Relaxed structures from a DFT study of these cases:
- methoxo(methyl)bis(methylcyclopentadienyl)hafnium adsorbed on a full inhibitor layer of butanethiol (bound by BuSH + OH* → C4H9S* + H2O; 3.3 per nm²) on amorphous HfO2 with 6.7 OH per nm²
- the reaction [C4H9S]* + Hf(MeCp)2Me(OMe) → Me* + [C4H9S]Hf(MeCp)2(OMe) (Hf(MeCp)2Me(OMe) = methoxo(methyl)bis(methylcyclopentadienyl)hafnium) at a full inhibitor layer of butanethiol (bound by BuSH + OH* → C4H9S* + H2O; 3.3 per nm²) on amorphous HfO2 with 6.7 OH per nm²
- the reaction O-H* + Hf(MeCp)2Me(OMe) → O-Hf(MeCp)2Me* + MeOH (Hf(MeCp)2Me(OMe) = methoxo(methyl)bis(methylcyclopentadienyl)hafnium) at a full inhibitor layer of butanethiol (bound by BuSH + OH* → C4H9S* + H2O; 3.3 per nm²) on amorphous HfO2 with 6.7 OH per nm²
- the reaction O-H* + Hf(MeCp)2Me(OMe) → O-Hf(MeCp)2(OMe)* + CH4 (Hf(MeCp)2Me(OMe) = methoxo(methyl)bis(methylcyclopentadienyl)hafnium) at a full inhibitor layer of butanethiol (bound by BuSH + OH* → C4H9S* + H2O; 3.3 per nm²) on amorphous HfO2 with 6.7 OH per nm²
- methoxo(methyl)bis(methylcyclopentadienyl)hafnium adsorbed on a full inhibitor layer of butanethiol (bound by BuSH + OH* → C4H9S* + H2O; 3.3 per nm²), less one molecule per cell, on amorphous HfO2 with 6.7 OH per nm²
- the reaction O-H* + Hf(MeCp)2Me(OMe) → O-Hf(MeCp)2Me* + MeOH (Hf(MeCp)2Me(OMe) = methoxo(methyl)bis(methylcyclopentadienyl)hafnium) at a full inhibitor layer of butanethiol (bound by BuSH + OH* → C4H9S* + H2O; 3.3 per nm²), less one molecule per cell, on amorphous HfO2 with 6.7 OH per nm²
- the reaction O-H* + Hf(MeCp)2Me(OMe) → O-Hf(MeCp)2(OMe)* + CH4 (Hf(MeCp)2Me(OMe) = methoxo(methyl)bis(methylcyclopentadienyl)hafnium) at a full inhibitor layer of butanethiol (bound by BuSH + OH* → C4H9S* + H2O; 3.3 per nm²), less one molecule per cell, on amorphous HfO2 with 6.7 OH per nm²
- the reaction [C4H9S]* + Hf(MeCp)2Me(OMe) → Me* + [C4H9S]Hf(MeCp)2(OMe) (Hf(MeCp)2Me(OMe) = methoxo(methyl)bis(methylcyclopentadienyl)hafnium) at a full inhibitor layer of butanethiol (bound by BuSH + OH* → C4H9S* + H2O; 3.3 per nm²), less one molecule per cell, on amorphous HfO2 with 6.7 OH per nm²

They can include metastable forms and reference structures, such as a clean host or a free molecule. Learned potentials proposed many of the starting structures, and made any amorphous part.

A slab (C29H62Hf29O60S4), relaxed in r2SCAN+rVV10 with the first 49 atoms held:
184
Lattice="11.0452 0 0 -0.3012 10.8186 0 0 0 32.5" pbc="T T F"
H 3.936 6.808 6
O 4.147 7.473 6.655
H 0.503 1.544 7.021
H 2.618 3.776 7.005
O 1.034 0.885 7.479
O 1.971 3.436 7.627
H 6.892 8.544 7.691
O 1.544 9.102 7.869
O 9.528 8.735 8.066
Hf 3.057 7.979 8.209
H 4.377 10.627 8.22
O 2.018 6.307 8.3
O 4.565 9.685 8.312
O 6.901 8.257 8.61
Hf -0.088 9.996 8.559
O 10.165 4.413 8.75
Hf 2.333 1.742 8.914
O 4.261 1.958 8.916
Hf 1.026 4.792 8.981
H 6.879 6.044 8.958
O 9.872 0.572 9.287
O 6.962 5.309 9.578
O 7.571 2.533 9.751
Hf 8.725 8.243 9.782
O 1.72 0.124 9.932
Hf 5.617 9.168 10.042
O 1.548 3.061 10.13
Hf 8.717 4.309 10.109
O 3.958 7.954 10.117
Hf 5.618 2.347 10.356
O 9.403 6.454 10.389
O 10.53 9.066 10.431
O 5.564 0.263 10.567
Hf 8.797 1.012 10.78
O 7.66 9.826 10.836
O 0.983 5.385 10.872
O 5.046 4.194 10.951
O 6.887 7.56 10.973
O 9.74 2.813 11.216
Hf 6.206 5.764 11.69
O 1.466 8.172 11.661
Hf 0.733 10.249 11.7
Hf -0.152 6.857 11.828
Hf 0.517 3.438 11.92
O 7.726 4.499 11.956
O 4.279 2.079 12.061
O 6.846 1.814 12.203
Hf 3.387 7.977 12.179
O 5.192 9.052 12.168
O 10.009 0.173 12.216
O 1.038 1.507 12.377
O 4.156 6.144 12.374
O 10.282 5.044 12.601
O 2.827 10.201 12.602
Hf 5.122 0.317 12.708
Hf 3.996 3.944 12.745
O 9.378 8.118 12.785
Hf 7.342 8.678 12.772
O 2.033 4.156 13.164
O 6.776 6.846 13.451
Hf 7.41 3.186 13.598
O 5.754 4.374 13.585
O 6.631 10.419 13.579
O 0.453 9.889 13.719
O 0.401 6.895 13.886
Hf 10.73 1.041 13.951
O 8.823 1.763 14.23
O -0.081 3.124 14.194
O 3.056 8.128 14.286
O 3.757 2.916 14.557
Hf 10.345 5.146 14.57
O 4.394 0.362 14.652
Hf 10.125 8.592 14.71
O 8.326 4.742 14.758
Hf 2.282 10.173 14.754
O 7.912 8.652 14.926
O 1.476 1.136 15.092
O 6.521 1.975 15.091
Hf 1.854 3.17 15.061
Hf 7.865 0.249 15.171
H 5.333 4.383 15.274
Hf 7.538 6.602 15.339
O 9.548 10.516 15.289
Hf 1.902 6.964 15.459
O 9.57 6.813 15.594
O 1.047 5.023 15.652
H 4.996 7.513 15.756
O 0.93 8.623 15.884
Hf 4.769 1.985 16.143
O 5.274 4.11 16.214
O 5.689 7.042 16.241
O 3.227 6.338 16.749
O 2.825 2.946 16.85
H 7.832 3.535 16.951
H 10.083 4.556 16.951
H 10.692 10.204 17.193
S 3.163 10.664 17.208
S 6.852 0.417 17.443
H 10.011 2.03 17.496
H 1.424 1.006 17.618
Hf 4.821 5.591 17.658
H 6.884 8.867 17.736
H 2.568 2.725 17.75
C 8.189 4.062 17.836
C 9.697 4.14 17.889
S 7.468 5.741 17.852
H 10.671 7.829 17.925
H 0.397 2.93 17.994
H 9.042 8.483 17.971
C 10.371 2.808 18.184
C 10.62 9.958 18.249
C 2.072 0.399 18.25
C 10.037 8.571 18.414
C 6.444 9.647 18.359
H 5.381 9.419 18.465
H 2.132 4.627 18.569
H 10.002 4.862 18.65
S 4.81 3.047 18.728
H 7.81 3.544 18.711
H 1.491 9.137 18.739
H 9.946 10.704 18.68
C 0.958 10.083 18.869
H 2.521 1.043 19.011
O 4.349 6.279 19.435
H 0.475 6.527 19.412
H 9.943 8.294 19.467
C 10.174 2.373 19.633
C 1.79 4.74 19.587
H 8.133 10.187 19.577
H 6.642 1.879 19.692
H 7.91 7.719 19.694
C 7.149 9.728 19.705
H 9.149 2.041 19.816
H 10.841 1.551 19.9
H 3.41 9.133 19.942
H 0.877 10.25 19.946
C 0.915 5.758 20.027
C 5.995 2.673 20.075
H 6.604 3.564 20.233
H 10.394 3.204 20.307
C 7.317 8.355 20.349
H 6.351 7.849 20.415
H 6.591 10.393 20.373
H 3.671 1.178 20.651
H 2.849 3.14 20.702
C 2.154 3.963 20.708
C 3.236 8.721 20.926
H 5.043 0.174 21.021
Hf 3.187 6.243 21.035
H 1.024 8.47 21.01
H 6.292 5.548 21.292
C 4.477 1.039 21.377
C 5.361 2.273 21.4
C 0.715 5.581 21.417
C 1.986 8.379 21.485
H 8.959 8.944 21.632
C 7.988 8.445 21.712
H 4.795 3.119 21.797
H 5.284 8.6 21.797
C 1.491 4.485 21.852
C 4.227 8.424 21.896
H 0.094 6.198 22.049
H 6.188 2.1 22.103
H 8.155 7.455 22.142
O 4.445 5.237 22.18
C 5.826 5.465 22.284
H 7.392 9.024 22.424
H 2.901 10.719 22.728
C 3.887 0.749 22.75
H 6.3 4.636 22.822
H 6.048 6.391 22.827
C 2.216 7.865 22.786
H 3.342 1.619 23.122
C 3.599 7.921 23.054
C 1.592 3.966 23.249
H 1.115 2.987 23.339
H 4.675 0.522 23.475
H 1.461 7.52 23.478
H 2.636 3.857 23.55
H 1.103 4.641 23.953
C 4.249 7.529 24.339
H 4.308 6.442 24.438
H 5.261 7.929 24.406
H 3.679 7.912 25.186

A slab (C16H46Hf28O59S4), relaxed in r2SCAN+rVV10 with the first 49 atoms held:
153
Lattice="11.0452 0 0 -0.3012 10.8186 0 0 0 30" pbc="T T F"
H 3.936 6.808 6
O 4.147 7.473 6.655
H 0.503 1.544 7.021
H 2.618 3.776 7.005
O 1.034 0.885 7.479
O 1.971 3.436 7.627
H 6.892 8.544 7.691
O 1.544 9.102 7.87
O 9.528 8.735 8.066
Hf 3.057 7.979 8.209
H 4.377 10.627 8.22
O 2.018 6.307 8.3
O 4.565 9.685 8.312
O 6.901 8.257 8.61
Hf -0.088 9.996 8.559
O 10.165 4.413 8.75
Hf 2.333 1.742 8.914
O 4.261 1.958 8.916
Hf 1.026 4.792 8.981
H 6.879 6.044 8.958
O 9.872 0.572 9.287
O 6.962 5.309 9.578
O 7.571 2.533 9.751
Hf 8.725 8.243 9.782
O 1.72 0.124 9.932
Hf 5.617 9.168 10.042
O 1.548 3.061 10.13
Hf 8.717 4.309 10.109
O 3.958 7.954 10.117
Hf 5.618 2.347 10.356
O 9.403 6.454 10.389
O 10.53 9.066 10.431
O 5.564 0.263 10.567
Hf 8.797 1.012 10.78
O 7.66 9.826 10.836
O 0.983 5.385 10.872
O 5.046 4.194 10.951
O 6.887 7.56 10.973
O 9.74 2.813 11.216
Hf 6.206 5.764 11.69
O 1.466 8.172 11.661
Hf 0.733 10.249 11.7
Hf -0.152 6.857 11.828
Hf 0.517 3.438 11.92
O 7.726 4.499 11.956
O 4.279 2.079 12.061
O 6.846 1.814 12.203
Hf 3.387 7.977 12.179
O 5.192 9.052 12.168
O 9.964 0.189 12.263
O 1.006 1.499 12.361
O 4.176 6.149 12.356
O 10.281 5.032 12.605
O 2.797 10.183 12.589
Hf 5.137 0.318 12.682
Hf 7.377 8.715 12.738
Hf 4.019 3.964 12.798
O 9.395 8.114 12.799
O 2.036 4.137 13.185
O 6.812 6.871 13.404
O 6.663 10.448 13.543
Hf 7.372 3.183 13.599
O 5.771 4.392 13.612
O 0.42 9.891 13.71
O 0.397 6.85 13.908
Hf 10.774 1.07 13.993
O 8.833 1.791 14.289
O -0.032 3.139 14.255
O 3.036 8.064 14.267
O 3.78 2.775 14.529
O 4.414 0.151 14.635
Hf 10.282 5.127 14.585
Hf 10.135 8.608 14.745
Hf 2.218 10.082 14.74
O 8.281 4.743 14.804
O 7.899 8.704 14.915
O 6.438 1.912 15.019
O 1.569 1.156 15.061
Hf 1.922 3.312 15.142
Hf 7.888 0.251 15.162
Hf 7.506 6.654 15.269
H 4.915 7.58 15.26
O 3.305 5.212 15.441
Hf 1.889 6.827 15.418
O 9.576 10.534 15.352
O 9.519 6.829 15.601
O 0.827 5.027 15.838
O 0.913 8.598 15.837
O 5.501 7.109 15.88
Hf 4.618 1.707 15.982
O 5.302 3.605 16.819
O 2.841 2.654 16.939
H 6.261 3.548 16.903
Hf 4.527 5.547 16.93
H 8.017 3.765 17.04
H 10.237 2.868 17.22
O 3.022 7.083 17.171
S 3.202 10.366 17.18
S 6.808 0.698 17.417
H 3.149 7.982 17.52
H 2.935 3.286 17.685
H 9.935 5.315 17.655
S 7.104 5.888 17.738
H 8.072 8.937 17.713
C 8.05 4.333 17.977
H 1.765 0.901 18.081
C 10.329 3.277 18.239
C 9.512 4.567 18.331
H 1.108 9.989 18.265
H 0.34 3.528 18.377
C 1.881 10.755 18.375
H 8.809 10.316 18.506
H 5.852 9.519 18.589
C 8.033 9.554 18.62
H 7.537 3.758 18.75
C 6.673 10.229 18.701
H 9.819 7.476 18.789
H 10.528 1.317 19.139
H 8.872 1.908 19.096
H 4.844 2.921 19.113
S 3.48 4.928 19.138
C 9.911 2.211 19.243
H 9.586 4.986 19.339
H 10.512 8.852 19.641
C 9.746 8.074 19.7
H 6.549 10.739 19.659
H 3.654 0.592 19.793
C 8.359 8.688 19.829
C 2.445 10.795 19.789
C 4.442 3.565 19.901
H 7.607 7.9 19.932
H 2.757 9.788 20.087
H 6.196 4.755 20.24
H 10.02 2.576 20.268
H 6.798 2.318 20.446
H 1.5 1.564 20.521
H 3.729 2.972 20.481
H 9.992 7.432 20.548
H 8.303 9.301 20.736
C 1.763 0.539 20.808
C 5.571 4.048 20.796
H 0.528 10.784 20.778
C 6.426 2.891 21.305
H 8.236 4.045 21.581
H 5.157 4.611 21.64
H 5.802 2.199 21.882
C 2.329 0.526 22.221
C 7.599 3.364 22.152
H 3.253 1.108 22.276
H 8.219 2.53 22.487
H 2.261 10.326 22.539
H 1.626 0.95 22.94
H 7.251 3.901 23.037

A slab (C30H66Hf29O60S4), relaxed in r2SCAN+rVV10 with the first 49 atoms held:
189
Lattice="11.0452 0 0 -0.3012 10.8186 0 0 0 32.5" pbc="T T F"
H 3.936 6.808 6
O 4.147 7.473 6.655
H 0.503 1.544 7.021
H 2.618 3.776 7.005
O 1.034 0.885 7.479
O 1.971 3.436 7.627
H 6.892 8.544 7.691
O 1.544 9.102 7.869
O 9.528 8.735 8.066
Hf 3.057 7.979 8.209
H 4.377 10.627 8.22
O 2.018 6.307 8.3
O 4.565 9.685 8.312
O 6.901 8.257 8.61
Hf -0.088 9.996 8.559
O 10.165 4.413 8.75
Hf 2.333 1.742 8.914
O 4.261 1.958 8.916
Hf 1.026 4.792 8.981
H 6.879 6.044 8.958
O 9.872 0.572 9.287
O 6.962 5.309 9.578
O 7.571 2.533 9.751
Hf 8.725 8.243 9.782
O 1.72 0.124 9.932
Hf 5.617 9.168 10.042
O 1.548 3.061 10.13
Hf 8.717 4.309 10.109
O 3.958 7.954 10.117
Hf 5.618 2.347 10.356
O 9.403 6.454 10.389
O 10.53 9.066 10.431
O 5.564 0.263 10.567
Hf 8.797 1.012 10.78
O 7.66 9.826 10.836
O 0.983 5.385 10.872
O 5.046 4.194 10.951
O 6.887 7.56 10.973
O 9.74 2.813 11.216
Hf 6.206 5.764 11.69
O 1.466 8.172 11.661
Hf 0.733 10.249 11.7
Hf -0.152 6.857 11.828
Hf 0.517 3.438 11.92
O 7.726 4.499 11.956
O 4.279 2.079 12.061
O 6.846 1.814 12.203
Hf 3.387 7.977 12.179
O 5.192 9.052 12.168
O 9.969 0.191 12.26
O 1.013 1.497 12.353
O 4.175 6.149 12.356
O 10.271 5.032 12.583
O 2.802 10.175 12.59
Hf 5.134 0.313 12.676
Hf 7.373 8.709 12.747
Hf 4.02 3.968 12.791
O 9.389 8.116 12.805
O 2.041 4.157 13.194
O 6.802 6.869 13.411
O 6.66 10.45 13.544
Hf 7.368 3.187 13.596
O 5.769 4.392 13.595
O 0.422 9.892 13.71
O 0.384 6.842 13.905
Hf 10.781 1.069 13.988
O -0.032 3.139 14.213
O 8.837 1.799 14.291
O 3.047 8.055 14.278
O 4.416 0.185 14.625
O 3.787 2.817 14.556
Hf 10.262 5.126 14.559
Hf 2.227 10.07 14.735
O 8.27 4.745 14.783
Hf 10.138 8.602 14.753
O 7.88 8.692 14.937
O 1.569 1.168 15.056
O 6.449 1.951 15.056
Hf 1.913 3.328 15.143
Hf 7.889 0.261 15.152
H 4.872 7.32 15.168
Hf 7.488 6.634 15.282
Hf 1.885 6.776 15.402
O 9.572 10.531 15.35
O 3.302 5.259 15.552
O 9.509 6.82 15.595
O 0.789 4.996 15.81
O 0.918 8.598 15.829
O 5.454 6.971 15.869
Hf 4.627 1.741 15.977
H 10.405 2.965 16.87
H 8.088 3.702 16.874
O 2.769 2.635 16.965
O 5.192 3.59 17.009
S 3.225 10.378 17.141
Hf 4.496 5.641 17.181
H 6.119 3.548 17.266
S 6.829 0.576 17.419
O 2.579 6.757 17.36
H 2.942 3.196 17.731
H 10.007 5.27 17.656
H 6.547 9.003 17.709
C 8.141 4.208 17.843
S 7.193 5.775 17.755
C 10.442 3.178 17.948
H 2.58 7.553 17.902
H 1.755 0.819 18.114
H 1.074 9.907 18.05
H 0.446 3.4 18.17
C 9.602 4.425 18.222
H 4.485 8.253 18.272
C 1.85 10.638 18.3
H 8.962 1.667 18.392
C 6.66 9.85 18.388
H 10.609 1.076 18.457
H 8.803 9.649 18.471
H 7.648 3.576 18.586
C 9.976 1.935 18.686
C 4.646 7.298 18.781
H 4.512 2.276 19.147
H 5.795 9.823 19.051
C 7.963 9.757 19.17
H 9.666 4.705 19.281
H 5.563 7.379 19.361
H 3.818 7.199 19.499
H 1.378 5.786 19.589
H 7.687 7.675 19.603
S 4.079 4.547 19.723
C 2.325 10.488 19.736
H 8.138 10.69 19.715
H 9.979 2.08 19.769
H 3.439 0.376 19.919
H 2.774 9.495 19.869
C 4.45 2.796 20.106
C 7.935 8.589 20.148
H 10.058 8.179 20.182
H 6.575 3.012 20.315
H 1.147 3.187 20.31
H 6.09 0.57 20.351
H 1.015 0.846 20.527
H 0.438 9.948 20.617
H 3.6 2.392 20.661
C 1.309 5.913 20.66
C 1.207 10.713 20.746
C 5.733 2.616 20.894
H 1.736 8.079 20.924
C 9.247 8.385 20.886
H 7.126 8.755 20.868
H 6.374 6.337 21.126
C 6.007 1.163 21.265
H 10.754 3.234 21.329
C 0.78 3.451 21.302
H 4.64 8.386 21.268
C 1.513 7.12 21.363
H 9.522 9.269 21.468
H 8.139 1.412 21.563
C 1.032 4.887 21.598
H 9.193 7.536 21.574
H 5.151 0.757 21.818
H 5.667 3.214 21.804
H 1.267 2.804 22.034
Hf 3.413 5.611 22.026
C 5.75 6.581 21.973
C 4.828 7.663 22.046
C 7.273 1.012 22.098
C 1.709 10.717 22.183
H 2.712 0.721 22.346
H 7.179 10.783 22.33
H 2.242 9.791 22.415
C 1.351 6.85 22.744
H 7.268 4.463 22.781
H 1.193 0.005 22.901
O 3.539 3.924 22.943
C 1.057 5.476 22.884
H 7.189 1.556 23.043
C 5.725 5.886 23.199
C 4.223 7.619 23.317
H 1.404 7.569 23.545
C 6.626 4.769 23.606
H 3.498 8.319 23.696
H 4.121 2.159 23.79
H 0.899 4.952 23.816
C 3.499 3.036 24.007
H 6.073 3.893 23.95
C 4.741 6.502 24.013
H 2.475 2.685 24.195
H 7.27 5.093 24.427
H 3.874 3.5 24.928
H 4.471 6.196 25.015

A slab (C13H40Hf28O59S3), relaxed in r2SCAN+rVV10 with the first 49 atoms held:
143
Lattice="11.0452 0 0 -0.3012 10.8186 0 0 0 32.5" pbc="T T F"
H 3.936 6.808 6
O 4.147 7.473 6.655
H 0.503 1.544 7.021
H 2.618 3.776 7.005
O 1.034 0.885 7.479
O 1.971 3.436 7.627
H 6.892 8.544 7.691
O 1.544 9.102 7.869
O 9.528 8.735 8.066
Hf 3.057 7.979 8.209
H 4.377 10.627 8.22
O 2.018 6.307 8.3
O 4.565 9.685 8.312
O 6.901 8.257 8.61
Hf -0.088 9.996 8.559
O 10.165 4.413 8.75
Hf 2.333 1.742 8.914
O 4.261 1.958 8.916
Hf 1.026 4.792 8.981
H 6.879 6.044 8.958
O 9.872 0.572 9.287
O 6.962 5.309 9.578
O 7.571 2.533 9.751
Hf 8.725 8.243 9.782
O 1.72 0.124 9.932
Hf 5.617 9.168 10.042
O 1.548 3.061 10.13
Hf 8.717 4.309 10.109
O 3.958 7.954 10.117
Hf 5.618 2.347 10.356
O 9.403 6.454 10.389
O 10.53 9.066 10.431
O 5.564 0.263 10.567
Hf 8.797 1.012 10.78
O 7.66 9.826 10.836
O 0.983 5.385 10.872
O 5.046 4.194 10.951
O 6.887 7.56 10.973
O 9.74 2.813 11.216
Hf 6.206 5.764 11.69
O 1.466 8.172 11.661
Hf 0.733 10.249 11.7
Hf -0.152 6.857 11.828
Hf 0.517 3.438 11.92
O 7.726 4.499 11.956
O 4.279 2.079 12.061
O 6.846 1.814 12.203
Hf 3.387 7.977 12.179
O 5.192 9.052 12.168
O 9.964 0.192 12.265
O 1.004 1.5 12.361
O 4.176 6.148 12.358
O 10.28 5.03 12.603
O 2.797 10.187 12.584
Hf 5.136 0.317 12.678
Hf 7.376 8.713 12.737
Hf 4.022 3.961 12.801
O 9.392 8.115 12.796
O 2.038 4.135 13.19
O 6.809 6.871 13.408
O 6.665 10.449 13.538
Hf 7.377 3.181 13.603
O 5.771 4.388 13.619
O 0.419 9.895 13.708
O 0.393 6.852 13.904
Hf 10.775 1.073 13.996
O 8.834 1.79 14.296
O -0.029 3.143 14.258
O 3.029 8.069 14.258
O 3.783 2.77 14.537
O 4.421 0.142 14.634
Hf 10.282 5.13 14.583
Hf 10.134 8.61 14.741
Hf 2.219 10.085 14.732
O 8.284 4.742 14.803
O 7.898 8.71 14.917
O 6.452 1.91 15.034
O 1.572 1.163 15.061
Hf 1.924 3.321 15.145
Hf 7.882 0.24 15.159
Hf 7.508 6.657 15.273
H 4.944 7.643 15.329
Hf 1.894 6.829 15.415
O 9.578 10.534 15.356
O 3.287 5.189 15.453
O 9.517 6.833 15.598
O 0.819 5.034 15.845
O 0.908 8.598 15.831
O 5.531 7.15 15.928
Hf 4.627 1.695 15.982
O 5.297 3.565 16.853
Hf 4.54 5.529 16.919
O 2.837 2.658 16.959
H 6.251 3.515 16.97
H 8.039 3.735 17.052
O 3.053 7.126 17.121
H 10.299 2.932 17.172
S 3.138 10.383 17.181
S 6.735 0.537 17.416
H 3.194 8.044 17.416
H 3.02 3.234 17.712
H 9.929 5.34 17.693
S 7.114 5.858 17.73
H 0.809 10.347 17.731
H 5.78 9.101 17.949
C 8.063 4.31 17.986
C 10.362 3.29 18.211
C 9.523 4.562 18.346
C 1.703 10.654 18.279
H 0.367 3.547 18.379
H 8.189 9.011 18.416
H 1.943 0.908 18.467
C 6.237 9.91 18.521
H 7.551 3.74 18.762
H 10.574 1.291 19.019
H 8.912 1.852 18.956
H 2.61 4.969 18.973
C 3.703 5.082 18.96
C 9.939 2.168 19.149
C 7.531 9.458 19.172
H 1.929 8.787 19.317
H 5.513 10.226 19.274
H 9.585 4.948 19.368
H 4.146 4.227 19.485
H 3.894 5.968 19.58
C 1.859 9.854 19.562
H 8.069 10.317 19.586
H 6.608 7.65 19.877
H 9.098 7.342 20.046
H 2.806 10.123 20.046
H -0.234 9.811 20.05
H 10.008 2.484 20.194
C 7.25 8.44 20.275
C 0.711 10.069 20.541
H 0.946 0.314 20.796
C 8.52 7.824 20.839
H 6.684 8.931 21.075
H 9.156 8.583 21.299
H 8.298 7.071 21.598
H 0.909 8.175 21.578
C 0.88 9.243 21.809
H 1.814 9.497 22.315
H 0.066 9.41 22.515

A molecule (C17H26HfOS), relaxed in r2SCAN+rVV10:
46
C17H26HfOS
C 2.695 -3.369 -1.542
C 1.639 -3.296 -2.64
C 0.855 -1.985 -2.655
C 0.02 -1.765 -1.402
S -0.993 -0.241 -1.503
H 2.246 -3.364 -0.548
H 3.291 -4.28 -1.625
H 3.38 -2.519 -1.602
H 0.941 -4.134 -2.534
H 2.122 -3.424 -3.613
H 1.544 -1.143 -2.788
H 0.187 -1.964 -3.522
H 0.638 -1.73 -0.504
H -0.68 -2.595 -1.274
Hf -0.397 1.184 0.44
C -2.421 2.271 1.488
C -2.911 1.754 0.272
C -3.999 0.746 0.101
C -2.236 2.445 -0.774
C -1.362 3.392 -0.203
C -1.455 3.27 1.206
H -2.713 1.938 2.473
H -3.73 -0.002 -0.645
H -4.918 1.238 -0.228
H -4.214 0.236 1.04
H -2.381 2.272 -1.83
H -0.718 4.066 -0.745
H -0.916 3.853 1.937
C 1.693 1.797 1.72
C 1.992 0.525 1.166
C 2.25 -0.726 1.933
C 1.998 0.676 -0.236
C 1.75 2.038 -0.553
C 1.583 2.732 0.661
H 1.596 2.014 2.774
H 1.453 -0.909 2.654
H 3.196 -0.654 2.476
H 2.314 -1.587 1.268
H 2.183 -0.112 -0.949
H 1.692 2.456 -1.546
H 1.382 3.787 0.767
C -1.755 -1.005 2.229
O -0.715 -0.175 1.805
H -2.24 -1.495 1.375
H -2.521 -0.441 2.776
H -1.366 -1.779 2.899

A slab (C26H58Hf29O61S3), relaxed in r2SCAN+rVV10 with the first 49 atoms held:
177
Lattice="11.0452 0 0 -0.3012 10.8186 0 0 0 32.5" pbc="T T F"
H 3.936 6.808 6
O 4.147 7.473 6.655
H 0.503 1.544 7.021
H 2.618 3.776 7.005
O 1.034 0.885 7.479
O 1.971 3.436 7.627
H 6.892 8.544 7.691
O 1.544 9.102 7.869
O 9.528 8.735 8.066
Hf 3.057 7.979 8.209
H 4.377 10.627 8.22
O 2.018 6.307 8.3
O 4.565 9.685 8.312
O 6.901 8.257 8.61
Hf -0.088 9.996 8.559
O 10.165 4.413 8.75
Hf 2.333 1.742 8.914
O 4.261 1.958 8.916
Hf 1.026 4.792 8.981
H 6.879 6.044 8.958
O 9.872 0.572 9.287
O 6.962 5.309 9.578
O 7.571 2.533 9.751
Hf 8.725 8.243 9.782
O 1.72 0.124 9.932
Hf 5.617 9.168 10.042
O 1.548 3.061 10.13
Hf 8.717 4.309 10.109
O 3.958 7.954 10.117
Hf 5.618 2.347 10.356
O 9.403 6.454 10.389
O 10.53 9.066 10.431
O 5.564 0.263 10.567
Hf 8.797 1.012 10.78
O 7.66 9.826 10.836
O 0.983 5.385 10.872
O 5.046 4.194 10.951
O 6.887 7.56 10.973
O 9.74 2.813 11.216
Hf 6.206 5.764 11.69
O 1.466 8.172 11.661
Hf 0.733 10.249 11.7
Hf -0.152 6.857 11.828
Hf 0.517 3.438 11.92
O 7.726 4.499 11.956
O 4.279 2.079 12.061
O 6.846 1.814 12.203
Hf 3.387 7.977 12.179
O 5.192 9.052 12.168
O 9.965 0.19 12.263
O 1.003 1.5 12.36
O 4.177 6.149 12.357
O 10.283 5.031 12.609
O 2.8 10.186 12.586
Hf 5.133 0.315 12.679
Hf 7.379 8.718 12.735
Hf 4.023 3.962 12.805
O 9.397 8.114 12.799
O 2.038 4.126 13.186
O 6.815 6.873 13.395
O 6.662 10.449 13.542
Hf 7.382 3.182 13.596
O 5.774 4.386 13.622
O 0.425 9.896 13.71
O 0.403 6.845 13.907
Hf 10.777 1.073 13.996
O 8.838 1.796 14.289
O -0.028 3.142 14.27
O 3.039 8.071 14.264
O 3.787 2.761 14.534
O 4.424 0.147 14.636
Hf 10.286 5.129 14.591
Hf 10.136 8.61 14.744
Hf 2.226 10.083 14.736
O 8.283 4.748 14.794
O 7.898 8.706 14.916
O 1.575 1.163 15.061
O 6.464 1.92 15.054
Hf 1.93 3.318 15.148
Hf 7.88 0.253 15.162
H 4.899 7.56 15.214
Hf 7.503 6.662 15.261
O 3.301 5.21 15.397
Hf 1.895 6.825 15.415
O 9.578 10.535 15.353
O 9.519 6.831 15.601
O 5.485 7.096 15.84
O 0.914 8.597 15.826
O 0.825 5.029 15.861
Hf 4.621 1.698 15.99
H 6.31 3.54 16.69
O 5.356 3.558 16.831
O 2.868 2.696 16.948
Hf 4.535 5.505 16.897
H 8.217 3.918 16.988
O 3.037 7.103 17.16
S 3.1 10.417 17.21
S 6.775 0.455 17.439
H 3.167 8.032 17.428
H 1.124 0.316 17.466
H 10.407 3 17.68
H 3.003 3.27 17.724
S 7.076 5.909 17.712
H 6.998 8.94 17.736
C 8.045 4.375 17.968
H 9.935 5.399 18.122
H 5.354 9.337 18.239
C 1.595 10.817 18.17
C 6.395 9.654 18.3
H 0.857 8.811 18.351
H 7.43 3.705 18.564
O 3.698 4.891 18.596
C 10.2 3.339 18.706
C 9.375 4.622 18.654
H 2.157 0.848 18.8
H 1.067 4.304 18.973
H 3.046 5.447 19.029
C 1.129 9.642 19.009
H 9.611 2.543 19.175
H 10.204 10.471 19.257
H 4.586 2.358 19.366
H 1.054 2.619 19.492
C 0.461 3.533 19.457
H 1.951 9.294 19.648
H 9.195 4.989 19.671
H 4.867 7.727 19.697
C 6.884 9.746 19.736
H 7.925 10.086 19.729
H 7.275 2.106 19.944
H 10.013 8.085 19.942
C -0.06 10.023 19.885
H 7.385 7.66 19.953
C 4.057 2.046 20.256
H 6.31 10.507 20.275
H 4.074 10.663 20.281
H 5.804 4.335 20.365
H 0.275 3.848 20.488
C 6.788 8.411 20.478
C 10.421 8.825 20.636
H 0.25 10.804 20.591
C 3.953 0.723 20.747
C 5.364 7.898 20.656
C 7.2 2.66 20.871
C 6.438 3.842 21.091
H 3.288 3.966 21.064
C 3.372 2.895 21.153
H 5.358 6.947 21.193
H 0.155 8.328 21.222
H 4.762 8.612 21.225
H 9.623 9.112 21.323
H 7.245 8.533 21.465
H 8.588 0.338 21.738
H 9.858 1.555 21.812
C 3.19 0.74 21.941
C 7.892 2.344 22.07
C 8.897 1.255 22.242
C 2.844 2.091 22.19
H 1.703 9.817 22.339
Hf 5.375 1.98 22.397
C 6.591 4.203 22.441
C 2.53 10.38 22.782
H 6.107 5.027 22.942
H 3.378 9.701 22.888
H 2.278 2.444 23.039
C 7.486 3.276 23.043
O 5.943 0.258 23.073
H 9.062 1.027 23.296
H 7.182 9.761 23.443
H 2.22 10.69 23.781
C 6.309 10.209 23.931
H 7.801 3.281 24.076
H 5.645 9.393 24.243
C 4.696 2.744 24.406
H 4.223 3.732 24.39
H 3.971 2.05 24.846
H 6.655 10.728 24.833
H 5.544 2.808 25.096
